Relaxed crystal structures

Rh2GeAs (Pmc21), relaxed in r2SCAN+rVV10:
{"group": "Pmc2_1", "cell": {"a": 3.565, "b": 6.15, "c": 5.539}, "sites": [["Rh", "2a", 0, 0.0488, 0], ["Rh", "2b", 0.5, 0.45, 0.0009], ["Ge", "2a", 0, 0.3349, 0.3054], ["As", "2b", 0.5, 0.1714, 0.6889]]}

CdIn2GeAs4 (I-4), relaxed in r2SCAN+rVV10:
{"group": "I-4", "cell": {"a": 5.964, "c": 11.937}, "sites": [["In", "2a", 0, 0, 0], ["In", "2c", 0, 0.5, 0.25], ["Ge", "2b", 0, 0, 0.5], ["Cd", "2d", 0, 0.5, 0.75], ["As", "8g", 0.2349, 0.2337, 0.3793]]}

Sc2GeAs (Cmcm), relaxed in r2SCAN+rVV10:
{"group": "Cmcm", "cell": {"a": 3.953, "b": 21.023, "c": 3.797}, "sites": [["Sc", "4c", 0, 0.0634, 0.25], ["Sc", "4c", 0, 0.3153, 0.25], ["Ge", "4c", 0, 0.4555, 0.25], ["As", "4c", 0, 0.1875, 0.25]]}

IrGeAs (P21/c), relaxed in r2SCAN+rVV10:
{"group": "P2_1/c", "cell": {"a": 5.865, "b": 6.249, "c": 6.258, "beta": 117.9}, "sites": [["Ir", "4e", 0.2456, 0.0025, 0.4988], ["Ge", "4e", 0.3346, 0.6405, 0.6698], ["As", "4e", 0.1682, 0.1263, 0.8374]]}

IrGeAs (Pmn21), relaxed in r2SCAN+rVV10:
{"group": "Pmn2_1", "cell": {"a": 2.934, "b": 5.532, "c": 6.247}, "sites": [["Ir", "2a", 0, 0.7442, 0], ["Ge", "2a", 0, 0.9189, 0.3609], ["As", "2a", 0, 0.5862, 0.6275]]}

RhGeAs (P21/c), relaxed in r2SCAN+rVV10:
{"group": "P2_1/c", "cell": {"a": 5.8, "b": 6.207, "c": 6.284, "beta": 117.41}, "sites": [["Rh", "4e", 0.2457, 0.0041, 0.4983], ["Ge", "4e", 0.3356, 0.6402, 0.6707], ["As", "4e", 0.1672, 0.1237, 0.835]]}
